Relaxed point defects in MgZn3TeS3 (Cmc21)

Each is one defect in a periodic cell, named by the atoms that it adds and removes. Nearby atoms may have rearranged, and its site needn't be the most stable one. Unless it was free, the lattice is the bulk crystal's, which may come from another functional.

Te in place of one Zn atom (Mg6S18Te7Zn17, charge +1, atomic moments summing to 0.6 μB), loosely relaxed in r2SCAN+rVV10:
48
Lattice="-7.9381 0 6.5068 3.9691 -6.8856 6.5068 3.9691 6.8856 6.5068" pbc="T T T"
S 0.003 1.255 2.46
Mg -0.019 -1.117 3.219
Zn 1.959 2.295 3.252
Te -3.978 -1.175 5.527
S 2.021 -4.488 5.608
S -1.994 2.356 5.552
S 1.997 2.352 5.581
S -0.049 -1.144 5.686
Zn -3.964 1.313 6.225
Zn -1.888 -2.325 6.519
Zn 1.751 -2.348 6.507
Mg -0.008 1.197 6.486
Zn 2.183 4.479 6.466
Te -0.06 -5.818 8.702
S 1.47 -2.477 8.831
Te -3.918 1.061 8.817
Te 3.971 1.256 8.847
S -1.935 4.5 8.767
S 2.022 4.534 8.791
S -6.005 -2.355 8.861
S -2.08 -2.379 8.853
S -0.025 1.247 8.952
Te 3.967 -1.903 9.383
Zn 0.034 5.477 9.452
Zn -4.03 -1.405 9.572
Zn 2 -4.612 9.723
Zn -2.076 -4.511 9.754
Mg -0.246 -1.046 9.786
Zn -1.897 2.388 9.754
Zn 1.82 2.415 9.752
Te 3.991 -1.113 12.045
S -1.95 -4.503 12.09
S -1.983 2.375 12.101
S 1.946 2.426 12.078
Te -3.961 -1.218 12.203
S 0.023 -1.114 12.216
S -3.938 5.733 12.256
Zn 3.955 1.48 12.635
Zn -3.948 1.333 12.75
Zn 1.82 -2.401 12.949
Mg -3.932 -5.678 13.014
Zn -1.752 -2.374 13.014
Mg -0.002 1.225 13.037
Zn -2.083 4.515 13.033
S -1.491 -2.451 15.355
S 0.006 1.233 15.5
Mg 0.25 -1.06 16.324
Zn -1.839 2.406 16.296

Mg in place of one S atom (Mg7S17Te6Zn18, charge +2), relaxed in r2SCAN+rVV10:
48
Lattice="-7.9381 0 6.5068 3.9691 -6.8856 6.5068 3.9691 6.8856 6.5068" pbc="T T T"
Mg 0.01 -0.288 3.113
Zn 1.34 2.338 3.271
S 1.877 -4.326 5.444
Te -4.008 -1.071 5.61
S 0.021 -1.104 5.622
S -1.966 2.412 5.622
S 1.934 2.44 5.633
Zn -3.959 1.436 6.288
Zn -1.903 -2.192 6.557
Zn 1.957 -2.213 6.599
Mg -0.023 1.287 6.574
Zn 2.088 4.57 6.562
Te 0.292 -5.641 8.85
Te 3.928 1.254 8.796
S 1.991 -2.369 8.894
S -6.126 -2.172 8.899
S -1.998 -2.231 8.857
Te -4.224 1.317 8.878
S -1.941 4.56 8.877
S -0.133 1.204 9.037
S 2.123 4.669 8.961
Zn 3.942 -1.277 9.512
Zn -4.015 -1.206 9.479
Zn 0.016 5.628 9.527
Zn -1.817 -4.369 9.714
Zn 1.684 2.389 9.692
Zn 2.621 -4.553 9.783
Mg 0.024 -1.165 9.848
Zn -2.007 2.425 9.824
Mg 3.96 3.744 10.627
Mg -3.955 -5.618 11.88
S -1.912 -4.376 12.038
Te -3.931 -1.071 12.073
Te 3.97 -1.116 12.103
S 2.081 2.517 12.083
S -1.952 2.445 12.182
S -4.016 5.752 12.2
S 0.029 -1.105 12.32
Zn -3.992 1.445 12.667
Zn 4.008 1.332 12.81
Mg 0.056 1.247 13.027
Zn -2.145 4.618 13.022
Zn -1.863 -2.277 13.061
Zn 1.883 -2.342 13.051
S -2.083 -2.388 15.376
S 0.137 1.22 15.605
Zn -1.774 2.429 16.005
Mg -0.044 -1.316 16.222

Mg in place of one S atom (Mg7S17Te6Zn18, charge +4), loosely relaxed in r2SCAN+rVV10:
48
Lattice="-7.9381 0 6.5068 3.9691 -6.8856 6.5068 3.9691 6.8856 6.5068" pbc="T T T"
S 0.011 1.245 2.472
Mg 0.058 -1.142 3.392
S -1.814 2.408 5.449
Te -3.897 -1.199 5.602
S 2 -4.484 5.661
S -0.002 -1.224 5.832
Zn -3.864 1.307 6.096
Zn -1.82 -2.497 6.562
Zn 1.857 -2.35 6.613
Zn 2.2 5.026 6.781
Mg -0.911 0.703 6.946
Zn -5.908 2.267 8.347
Te -0.198 -5.84 8.759
Te -3.718 1.113 8.779
Te 3.934 1.37 8.781
S -1.922 -2.398 8.912
S 2.024 -2.39 8.947
S -5.957 -2.317 8.935
S -1.992 4.466 8.894
S 2.024 4.602 8.964
S 0.011 1.127 9.108
Zn 3.911 -1.06 9.33
Zn -3.927 -1.4 9.447
Zn 1.815 -4.652 9.536
Zn -0.031 5.473 9.549
Zn -2.177 -4.508 9.812
Zn 1.787 2.429 9.764
Mg 0.017 -1.211 9.92
Zn -1.749 2.414 9.909
Mg 4.116 -3.575 10.476
Te -4.01 -1.176 12.054
Te 4.022 -1.238 12.06
S 2.006 2.318 12.071
S -1.924 -4.501 12.246
S -1.781 2.444 12.197
S -3.872 5.673 12.247
S 0.049 -1.191 12.372
Zn 3.993 1.409 12.697
Mg -4.005 -5.746 12.899
Zn -3.416 1.106 12.854
Zn -1.874 -2.253 13.001
Zn 1.879 -2.401 13.106
Mg 0.122 1.171 13.142
Zn -2.035 4.555 13.152
S -2.066 -2.376 15.451
S -0.053 1.181 15.611
Mg 0.021 -1.201 16.285
Zn -1.866 2.432 16.344

Mg in place of one S atom (Mg7S17Te6Zn18, charge -2), loosely relaxed in r2SCAN+rVV10:
48
Lattice="-7.9381 0 6.5068 3.9691 -6.8856 6.5068 3.9691 6.8856 6.5068" pbc="T T T"
S -0.029 1.148 2.384
Mg -0.028 -1.14 3.288
Zn 1.795 2.278 3.796
Zn 2.78 4.184 5.364
S 1.982 -4.528 5.542
S -1.953 2.278 5.56
Te -3.932 -1.195 5.661
S 0.024 -1.196 5.77
Mg 3.458 1.702 5.888
Zn -3.987 1.354 6.185
Mg 0.204 1.252 6.44
Zn -1.807 -2.427 6.498
Zn 1.916 -2.372 6.47
Zn 1.801 3.206 7.272
Te -0.023 -5.776 8.817
S -2.011 -2.374 8.845
S 1.974 -2.414 8.826
S -6.044 -2.35 8.798
Te 3.867 1.15 8.752
Te -4.082 1.196 8.758
S -1.976 4.451 8.762
S -0.086 1.085 9.096
S 1.918 4.478 9.235
Zn 3.989 -1.356 9.44
Zn -4.026 -1.315 9.418
Zn -0.094 5.503 9.586
Zn 2.124 -4.58 9.728
Zn -2.153 -4.535 9.697
Zn -1.953 2.294 9.748
Mg -0.011 -1.253 9.766
Zn 1.79 2.232 9.943
S -3.632 6.003 11.877
S -1.982 -4.451 12.022
Te -3.972 -1.069 12.023
Te 4.236 -1.364 12.054
S -2.022 2.346 12.08
S 0.102 -1.233 12.228
S 2.047 2.242 12.23
Zn 4.068 1.153 12.718
Zn 2.019 -2.444 12.926
Mg -0.052 1.157 12.908
Zn -2.166 4.506 12.947
Mg -3.937 -5.626 12.96
Zn -1.867 -2.309 12.957
S -1.987 -2.383 15.259
S -0.077 1.261 15.363
Mg 0.017 -1.127 15.977
Zn -1.985 2.366 16.192

Mg in place of one S atom (Mg7S17Te6Zn18, charge -4), loosely relaxed in r2SCAN+rVV10:
48
Lattice="-7.9381 0 6.5068 3.9691 -6.8856 6.5068 3.9691 6.8856 6.5068" pbc="T T T"
S -0.016 1.091 2.351
Mg -0.042 -1.209 3.283
Zn 1.489 2.51 3.71
S 2.075 -4.457 5.638
S -1.857 2.328 5.559
Mg 2.164 4.185 5.615
Te -4.144 -1.225 5.699
S 0.066 -1.064 5.759
Zn -3.833 1.265 6.121
Zn -1.891 -2.179 6.438
Mg 0.395 1.443 6.431
Zn 1.961 -2.265 6.458
Zn 2.607 2.447 7.286
Te -4.069 1.206 8.702
Te 0.031 -5.77 8.849
S -6.065 -2.399 8.79
S 1.991 -2.394 8.823
S -1.964 -2.312 8.827
S -1.992 4.468 8.804
S -0.038 1.129 9.036
Te 4.004 1.086 8.97
S 1.93 4.496 9.067
Zn -4.047 -1.318 9.392
Zn 4.017 -1.461 9.525
Zn 2.186 -4.562 9.729
Zn -2.056 -4.469 9.696
Mg 0.017 -1.178 9.743
Zn -0.038 5.456 9.665
Zn -1.941 2.256 9.757
Zn 1.801 2.33 9.914
Zn -4.566 1.633 11.67
S -1.875 -4.491 12.017
Te -3.885 -1.095 12.015
S -1.726 2.349 12.014
S -3.931 5.865 11.955
Te 3.982 -1.087 12.118
S 0.119 -1.196 12.2
S 2.053 2.45 12.228
Zn 4.044 1.41 12.756
Mg -3.853 -5.7 12.914
Zn -1.829 -2.323 12.904
Zn 1.958 -2.44 12.994
Mg 0.083 1.185 12.96
Zn -3.268 3.708 13.175
S -1.928 -2.296 15.21
S 0.019 1.283 15.421
Mg 0.037 -1.101 16.076
Zn -1.875 2.42 16.301

Mg in place of one S atom (Mg7S17Te6Zn18, charge +3, atomic moments summing to 0.3 μB), loosely relaxed in r2SCAN+rVV10:
48
Lattice="-7.9381 0 6.5068 3.9691 -6.8856 6.5068 3.9691 6.8856 6.5068" pbc="T T T"
Mg 0.014 -0.424 3.033
Zn 1.953 2.542 3.393
S 1.865 -4.337 5.473
Te -3.989 -1.086 5.612
S 0.006 -1.126 5.584
S -1.975 2.431 5.651
S 1.98 2.437 5.675
Zn -3.978 1.413 6.243
Mg -0.008 1.237 6.496
Zn -1.898 -2.218 6.555
Zn 1.928 -2.208 6.554
Zn 2.123 4.592 6.581
Te 0.135 -5.707 8.797
Te -4.074 1.218 8.833
Te 3.95 1.227 8.811
S -1.995 -2.252 8.852
S -6.112 -2.211 8.892
S 1.938 -2.242 8.863
S -1.95 4.55 8.882
S -0.117 1.228 8.957
S 2.128 4.647 8.955
Zn -4.02 -1.294 9.507
Zn 3.952 -1.295 9.539
Zn 0.026 5.547 9.555
Zn -1.911 -4.374 9.724
Zn 1.699 2.358 9.66
Mg -0.045 -1.081 9.843
Zn -1.946 2.423 9.821
Zn 1.926 -4.269 9.902
Mg 3.944 3.694 10.646
Mg -3.961 -5.616 11.959
S -1.911 -4.374 12.05
S 2.064 2.502 12.048
Te 3.985 -1.156 12.107
Te -3.936 -1.08 12.082
S -1.932 2.437 12.166
S -3.989 5.751 12.218
S 0.029 -1.085 12.307
Zn 3.981 1.311 12.741
Zn -3.934 1.424 12.696
Zn -1.846 -2.266 13.029
Mg 0.057 1.255 13.048
Zn -2.12 4.6 13.019
Zn 1.865 -2.302 13.073
S -2.041 -2.316 15.355
S 0.108 1.224 15.615
Zn -1.784 2.417 16.034
Mg -0.002 -1.254 16.24

Mg in place of one S atom (Mg7S17Te6Zn18, charge +1, atomic moments summing to 0.4 μB), loosely relaxed in r2SCAN+rVV10:
48
Lattice="-7.9381 0 6.5068 3.9691 -6.8856 6.5068 3.9691 6.8856 6.5068" pbc="T T T"
Mg 0.058 -0.238 2.842
Zn 1.204 2.413 3.293
S 1.89 -4.322 5.457
Te -3.995 -1.069 5.614
S 0.004 -1.11 5.574
S 1.938 2.423 5.649
S -2.017 2.419 5.679
Zn -3.986 1.43 6.357
Zn -1.88 -2.209 6.548
Mg -0.043 1.268 6.533
Zn 1.915 -2.17 6.583
Zn 2.077 4.539 6.574
Te 3.958 1.256 8.812
Te 0.344 -5.607 8.875
S -6.08 -2.258 8.88
S -2.016 -2.252 8.855
S 1.937 -2.269 8.876
Te -4.274 1.321 8.931
S -1.919 4.565 8.887
S -0.171 1.204 9.009
S 2.099 4.607 8.955
Zn 3.936 -1.278 9.51
Zn -4.029 -1.21 9.477
Zn 0.044 5.648 9.519
Zn -1.806 -4.389 9.727
Zn 1.669 2.362 9.673
Zn 2.669 -4.412 9.848
Mg -0.023 -1.135 9.838
Zn -2.037 2.413 9.808
Mg 3.982 3.768 10.571
Mg -3.962 -5.66 12.04
S -1.926 -4.386 12.049
Te -3.933 -1.077 12.073
Te 3.975 -1.118 12.111
S 2.09 2.497 12.081
S -1.937 2.422 12.177
S -4.015 5.687 12.177
S 0.03 -1.098 12.309
Zn -3.987 1.441 12.682
Zn 4.028 1.336 12.831
Mg 0.073 1.245 13.049
Zn -2.125 4.593 13.017
Zn -1.861 -2.271 13.054
Zn 1.882 -2.333 13.066
S -2.063 -2.336 15.361
S 0.191 1.168 15.618
Zn -1.704 2.394 16.016
Mg -0.021 -1.319 16.216

Mg in place of one S atom (Mg7S17Te6Zn18, charge -1, atomic moments summing to 0.4 μB), loosely relaxed in r2SCAN+rVV10:
48
Lattice="-7.9381 0 6.5068 3.9691 -6.8856 6.5068 3.9691 6.8856 6.5068" pbc="T T T"
S 0.107 1.224 2.459
Mg 0.012 -1.119 3.29
Zn 1.999 2.511 3.405
Zn 2.449 4.075 5.258
S 2.003 -4.555 5.556
Te -3.977 -1.212 5.642
S -1.933 2.284 5.567
S 0.007 -1.186 5.774
Mg 3.466 1.68 5.819
Zn -3.973 1.341 6.147
Zn -1.837 -2.412 6.517
Zn 1.888 -2.403 6.464
Mg 0.05 1.171 6.625
Zn 1.766 3.103 7.329
Te -3.973 1.172 8.727
Te 3.888 1.189 8.718
Te 0.041 -5.767 8.821
S -6.021 -2.359 8.816
S 1.98 -2.412 8.809
S -1.97 4.477 8.785
S -1.992 -2.369 8.857
S -0.046 1.118 9.169
S 1.957 4.484 9.192
Zn -4.014 -1.346 9.433
Zn 3.96 -1.315 9.388
Zn -0.057 5.509 9.567
Zn 2.183 -4.558 9.735
Zn -2.11 -4.541 9.688
Mg 0.012 -1.253 9.769
Zn -1.914 2.35 9.788
Zn 1.865 2.261 10.002
S -1.986 -4.495 12.023
Te 4.155 -1.329 12.011
Te -4.024 -1.075 12.015
S -3.856 5.821 12.014
S -2.049 2.353 12.104
S 0.097 -1.233 12.217
S 2.032 2.255 12.274
Zn 4.067 1.182 12.731
Zn -1.875 -2.31 12.861
Mg -0.072 1.145 12.941
Mg -3.932 -5.694 12.987
Zn 1.987 -2.447 12.95
Zn -2.184 4.507 12.973
S -1.982 -2.278 15.16
S -0.041 1.239 15.401
Mg 0.032 -1.127 16.069
Zn -1.946 2.353 16.211

Mg in place of one S atom (Mg7S17Te6Zn18, charge -3, atomic moments summing to 0.4 μB), loosely relaxed in r2SCAN+rVV10:
48
Lattice="-7.9381 0 6.5068 3.9691 -6.8856 6.5068 3.9691 6.8856 6.5068" pbc="T T T"
S 0.041 1.111 2.325
Mg 0.028 -1.173 3.343
Zn 1.892 2.267 3.299
Mg 2.309 4.251 5.072
Zn 2.641 1.626 5.5
S -1.798 2.3 5.537
S 2.102 -4.452 5.626
Te -4.136 -1.258 5.689
S 0.024 -1.113 5.818
Zn -3.822 1.246 6.047
Zn 1.97 -2.26 6.471
Zn -1.911 -2.243 6.477
Mg 0.246 1.298 6.665
Zn 2.301 3.006 7.372
Te -3.915 1.176 8.643
S -6.082 -2.393 8.777
S 2.008 -2.395 8.844
Te 3.967 1.154 8.843
S -1.941 4.435 8.764
Te 0.062 -5.793 8.873
S -1.999 -2.32 8.873
S 0.004 1.095 9.164
S 1.982 4.457 9.186
Zn -4.08 -1.328 9.443
Zn 3.964 -1.316 9.533
Zn 2.225 -4.566 9.708
Zn -2.058 -4.486 9.709
Zn -0.039 5.446 9.655
Mg 0.01 -1.242 9.799
Zn -1.904 2.285 9.823
Zn 1.886 2.241 10.025
S -3.802 5.862 11.841
S -1.875 -4.477 12.034
Te -3.952 -0.913 12.049
Te 4.064 -1.155 12.148
S -1.734 2.373 12.055
S 0.109 -1.214 12.261
S 2.117 2.375 12.299
Zn 4.128 1.354 12.787
Mg -3.844 -5.731 12.865
Zn -1.908 -2.287 12.894
Zn 1.972 -2.465 12.955
Mg 0.08 1.192 12.96
Zn -3.333 3.655 13.089
S -1.963 -2.284 15.268
S 0.004 1.314 15.41
Mg 0.122 -1.057 15.952
Zn -1.926 2.411 16.29

Mg in place of one S atom (Mg7S17Te6Zn18, charge -5, atomic moments summing to 0.4 μB), loosely relaxed in r2SCAN+rVV10:
48
Lattice="-7.9381 0 6.5068 3.9691 -6.8856 6.5068 3.9691 6.8856 6.5068" pbc="T T T"
S -0.199 0.849 2.142
Mg 0.043 -1.24 3.381
Zn 1.177 1.991 3.856
Mg 2.443 4.129 4.636
S 2.073 -4.485 5.596
Zn 2.831 1.58 5.592
S -1.888 2.259 5.596
Te -4.14 -1.272 5.778
S 0.037 -1.204 5.868
Zn -3.854 1.21 6.259
Zn -1.908 -2.294 6.514
Zn 2.018 -2.315 6.486
Mg 0.309 1.307 6.522
Zn 1.986 3.312 7.171
S -1.863 4.455 8.743
S -6.009 -2.348 8.848
Te 3.921 1.208 8.776
Te -4.138 1.296 8.824
Te 0.057 -5.715 8.908
S 2.098 -2.401 8.867
S -1.961 -2.257 8.91
S -0.03 1.091 9.102
S 1.934 4.492 9.257
Zn 4.08 -1.258 9.513
Zn -4.059 -1.243 9.512
Zn -2.039 -4.414 9.733
Zn -0.039 5.529 9.741
Zn 2.355 -4.562 9.773
Mg 0.091 -1.223 9.765
Zn -1.956 2.269 9.812
Zn 1.838 2.27 9.946
S -3.751 5.84 11.717
S -1.716 2.403 12.049
S -1.872 -4.518 12.059
Te 4.238 -1.188 12.143
Te -3.852 -1.03 12.109
S 0.206 -1.229 12.225
S 2.106 2.347 12.255
Mg -3.883 -5.799 12.764
Zn 4.097 1.3 12.787
Zn 2.118 -2.464 12.927
Zn -1.799 -2.348 12.913
Mg 0.073 1.181 12.921
Zn -3.51 3.549 13.054
S -1.785 -2.009 15.216
S 0.035 1.435 15.366
Mg 0.28 -0.913 15.872
Zn -1.956 2.436 16.255

Mg in place of one Te atom (Mg7S18Te5Zn18, charge +2), relaxed in r2SCAN+rVV10:
48
Lattice="-7.9381 0 6.5068 3.9691 -6.8856 6.5068 3.9691 6.8856 6.5068" pbc="T T T"
S 0.011 1.177 2.48
Mg 0.01 -1.165 3.274
Zn 1.882 2.323 3.251
Te -3.994 -1.143 5.525
S 2.05 -4.52 5.576
S -1.937 2.35 5.564
S 1.956 2.353 5.602
S -0.009 -1.211 5.74
Zn -3.959 1.348 6.212
Zn 1.871 -2.355 6.491
Zn -1.91 -2.328 6.514
Mg -0.005 1.136 6.535
Zn 2.317 4.368 6.584
Te 0.001 -5.747 8.77
S -5.982 -2.354 8.826
S -1.988 -2.374 8.845
Te -3.954 1.159 8.801
S -1.983 4.499 8.837
S 1.996 4.522 8.835
S 1.952 -2.391 8.859
Te 3.976 1.167 8.9
Zn 3.971 -1.376 8.999
S -0.022 1.178 8.994
Zn -3.981 -1.351 9.429
Zn 0 5.514 9.449
Zn 2.12 -4.555 9.73
Zn 1.812 2.368 9.738
Zn -2.111 -4.51 9.756
Mg -0.034 -1.171 9.756
Zn -1.876 2.345 9.793
Mg 3.948 -1.038 11.986
S -1.971 -4.517 12.087
Te -3.936 -1.183 12.06
S -2.001 2.364 12.128
S 1.934 2.39 12.072
S 0.048 -1.179 12.239
S -4.007 5.717 12.216
Zn -3.97 1.314 12.745
Zn 3.972 1.779 12.82
Mg -3.922 -5.71 13.039
Zn -1.833 -2.389 13.013
Mg -0.022 1.187 13.035
Zn -2.11 4.522 12.999
Zn 1.692 -2.53 13.086
S -1.947 -2.39 15.383
S 0.005 1.191 15.489
Zn -1.82 2.407 16.241
Mg 0.022 -1.15 16.253

Mg in place of one Te atom (Mg7S18Te5Zn18, charge +4), loosely relaxed in r2SCAN+rVV10:
48
Lattice="-7.9381 0 6.5068 3.9691 -6.8856 6.5068 3.9691 6.8856 6.5068" pbc="T T T"
S 0.046 1.223 2.551
Zn 1.941 2.323 3.277
Mg 0.029 -1.108 3.354
Te -3.945 -1.214 5.504
S -1.855 2.315 5.634
S 2.003 2.359 5.639
S 2.161 -4.475 5.67
S 0.028 -1.251 5.833
Zn -3.856 1.256 6.261
Zn -1.892 -2.401 6.473
Zn 1.929 -2.328 6.571
Mg 0.075 1.111 6.602
Zn 2.509 4.312 6.635
Zn 4.098 -1.398 8.567
Te 0.06 -5.71 8.796
S -2.19 -2.562 8.776
S 2.012 4.642 8.823
S -6.041 -2.385 8.889
Te -3.881 1.12 8.861
S -1.968 4.452 8.899
S 1.978 -2.259 9.036
Te 4.042 1.165 8.989
S 0.082 1.078 9.113
Zn -4.065 -1.378 9.42
Zn -0.027 5.561 9.423
Mg -0.359 -1.369 9.635
Zn 1.863 2.573 9.66
Zn -2.102 -4.652 9.802
Zn 2.162 -4.517 9.813
Zn -1.828 2.312 9.897
Mg 2 -0.061 10.562
S 2.027 2.196 12.014
S -1.858 -4.58 12.109
Te -3.845 -1.171 12.12
S 0.263 -1.145 12.119
S -1.945 2.363 12.212
S -3.937 5.73 12.266
Zn -3.929 1.346 12.763
Zn 4.1 1.814 12.884
Zn -1.748 -2.481 12.992
Mg -3.837 -5.719 13.118
Mg -0.012 1.186 13.138
Zn -2.058 4.537 13.06
Zn 1.573 -2.695 13.224
S -1.849 -2.421 15.329
S -0.006 1.116 15.555
Mg 0.044 -1.195 16.333
Zn -1.733 2.426 16.355

Mg in place of one Te atom (Mg7S18Te5Zn18, charge -2), relaxed in r2SCAN+rVV10:
48
Lattice="-7.9381 0 6.5068 3.9691 -6.8856 6.5068 3.9691 6.8856 6.5068" pbc="T T T"
S 0.009 1.17 2.389
Mg 0.018 -1.176 3.249
Zn 1.835 2.4 3.178
S -1.826 2.404 5.513
S 1.839 2.384 5.536
S 2.007 -4.662 5.562
Te -3.885 -1.118 5.61
S 0.004 -1.286 5.7
Zn -3.867 1.435 6.211
Zn -1.843 -2.54 6.448
Zn 1.85 -2.551 6.464
Mg -0.004 1.016 6.479
Zn 2.039 5.399 6.699
Te 0.01 -5.757 8.576
S -5.945 -2.369 8.847
S -1.977 -2.377 8.815
S 1.951 -2.372 8.78
Te 3.948 1.133 8.843
Te -3.965 1.176 8.801
S -0.034 1.199 8.944
S -2.021 4.567 8.932
S 2.006 4.531 8.953
Zn -3.946 -1.355 9.481
Zn -0.003 5.608 9.525
Zn 2.042 -4.557 9.638
Zn -2.028 -4.572 9.658
Mg 0.012 -1.181 9.702
Zn -1.884 2.404 9.756
Zn 1.856 2.365 9.824
Zn 3.93 -1.311 9.88
Mg 3.988 -2.805 11.936
S -1.879 -4.463 12.017
Te -4.033 -1.145 12.07
S 1.969 2.233 12.101
S -2.066 2.405 12.105
S -0.173 -1.071 12.157
S -3.805 5.799 12.237
Zn 3.964 -0.38 12.575
Zn -4.064 1.383 12.781
Mg -3.88 -5.608 12.918
Zn -1.901 -2.34 13.008
Mg -0.062 1.257 12.961
Zn -2.028 4.55 13.024
Zn 1.9 -1.453 13.153
S -1.982 -2.33 15.312
S -0.005 1.186 15.444
Mg -0.045 -1.162 16.29
Zn -1.863 2.357 16.296

Mg in place of one Te atom (Mg7S18Te5Zn18, charge -4), loosely relaxed in r2SCAN+rVV10:
48
Lattice="-7.9381 0 6.5068 3.9691 -6.8856 6.5068 3.9691 6.8856 6.5068" pbc="T T T"
S -0.001 1.168 2.357
Mg 0.014 -1.153 3.245
Zn 1.8 2.419 3.184
S -1.872 2.164 5.495
S 1.889 2.232 5.491
S 2.036 -4.555 5.564
Te -3.917 -1.148 5.627
S 0.016 -1.298 5.699
Zn -3.923 1.383 6.201
Zn -1.856 -2.501 6.472
Zn 1.887 -2.488 6.491
Mg 0.029 0.985 6.491
Zn 1.772 5.415 6.682
Te -0.006 -5.719 8.583
S -5.944 -2.352 8.846
S -1.979 -2.354 8.845
S 1.935 -2.366 8.799
Te -3.954 1.214 8.809
Te 3.95 1.168 8.757
S -0.004 1.201 8.952
S -2.065 4.615 9.017
S 1.997 4.585 8.993
Zn -3.953 -1.32 9.489
Zn -0.021 5.655 9.523
Zn -2 -4.569 9.711
Zn 2.024 -4.574 9.662
Zn -1.845 2.44 9.749
Mg 0.026 -1.172 9.752
Zn 1.893 2.409 9.822
Zn 3.914 -1.301 9.948
Mg 3.941 -2.911 11.976
S -1.938 -4.493 12.064
Te -3.98 -1.154 12.074
S 1.974 2.296 12.103
S -1.964 2.386 12.094
S -0.097 -1.109 12.189
Zn 3.956 -0.231 12.152
S -3.889 5.732 12.27
Zn -3.992 1.404 12.698
Mg -3.952 -5.677 12.9
Zn -1.851 -2.344 13.008
Mg 0.021 1.203 12.98
Zn -2.069 4.531 13.006
Zn 2.158 -1.486 13.18
S -1.997 -2.32 15.311
S -0.006 1.201 15.474
Mg -0.099 -1.151 16.338
Zn -1.895 2.362 16.305

Mg in place of one Te atom (Mg7S18Te5Zn18, charge +3, atomic moments summing to 0.4 μB), loosely relaxed in r2SCAN+rVV10:
48
Lattice="-7.9381 0 6.5068 3.9691 -6.8856 6.5068 3.9691 6.8856 6.5068" pbc="T T T"
S 0.026 1.207 2.54
Mg 0.017 -1.137 3.343
Zn 1.907 2.347 3.259
Te -3.938 -1.186 5.559
S -1.904 2.367 5.616
S 1.964 2.389 5.619
S 2.067 -4.527 5.673
S 0.019 -1.21 5.821
Zn -3.902 1.306 6.26
Zn -1.869 -2.408 6.496
Zn 1.87 -2.378 6.535
Mg 0.027 1.159 6.574
Zn 2.444 4.336 6.658
Zn 4.117 -1.393 8.459
Te 0.05 -5.735 8.792
S -2.081 -2.469 8.825
S -6.015 -2.386 8.897
Te -3.918 1.139 8.858
S -1.963 4.506 8.896
S 2.014 4.551 8.874
S 2.024 -2.269 9.022
Te 4.005 1.148 8.968
S 0.001 1.171 9.042
Zn -4.026 -1.374 9.407
Zn 0.013 5.554 9.476
Mg -0.208 -1.211 9.624
Zn 1.816 2.434 9.74
Zn -2.085 -4.598 9.771
Zn 2.137 -4.515 9.783
Zn -1.859 2.353 9.857
Mg 2.556 -0.462 11.003
S -1.91 -4.561 12.094
Te -3.875 -1.188 12.119
S 0.209 -1.118 12.133
S 1.996 2.274 12.073
S -1.996 2.377 12.19
S -3.97 5.729 12.27
Zn -3.981 1.349 12.749
Zn 4.039 1.423 12.772
Zn -1.696 -2.449 12.953
Mg -3.888 -5.706 13.097
Mg -0.025 1.225 13.097
Zn -2.076 4.545 13.061
Zn 1.706 -2.563 13.185
S -1.833 -2.41 15.306
S -0.003 1.161 15.533
Mg 0.037 -1.158 16.32
Zn -1.778 2.4 16.357

Mg in place of one Te atom (Mg7S18Te5Zn18, charge +1, atomic moments summing to 0.5 μB), loosely relaxed in r2SCAN+rVV10:
48
Lattice="-7.9381 0 6.5068 3.9691 -6.8856 6.5068 3.9691 6.8856 6.5068" pbc="T T T"
S 0.011 1.18 2.49
Mg -0.036 -1.179 3.268
Zn 1.867 2.319 3.313
S 2.001 -4.541 5.637
Te -4.019 -1.13 5.587
S 1.989 2.313 5.641
S -1.932 2.363 5.593
S -0.014 -1.196 5.755
Zn -3.94 1.353 6.247
Zn 1.844 4.517 6.44
Zn 1.804 -2.42 6.512
Mg 0.015 1.153 6.54
Zn -1.911 -2.317 6.554
Zn 4.02 -1.386 8.446
Te 0.004 -5.726 8.75
S 1.977 4.52 8.807
S -5.981 -2.364 8.885
S 1.993 -2.368 8.909
S -1.974 -2.35 8.902
Te -3.943 1.182 8.852
S -1.949 4.531 8.876
Te 3.967 1.144 8.983
S -0.028 1.189 9.009
Zn -3.981 -1.337 9.422
Zn 0.044 5.564 9.501
Zn 2.099 -4.568 9.745
Zn -2.068 -4.523 9.766
Mg -0.003 -1.147 9.788
Zn -1.86 2.384 9.832
Zn 1.782 2.423 9.784
Mg 3.966 -1.032 11.458
S -1.964 -4.532 12.11
Te -3.907 -1.196 12.135
S 1.918 2.462 12.106
S -1.978 2.375 12.174
S 0.156 -1.175 12.268
S -4.092 5.676 12.259
Zn 3.887 1.335 12.645
Zn -3.954 1.359 12.811
Mg -3.957 -5.74 13.03
Zn -1.705 -2.414 13.001
Zn -2.181 4.546 13.036
Zn 1.932 -2.455 13.097
Mg 0.027 1.209 13.053
S -1.914 -2.4 15.385
S 0.015 1.195 15.519
Mg 0.044 -1.147 16.309
Zn -1.809 2.39 16.323
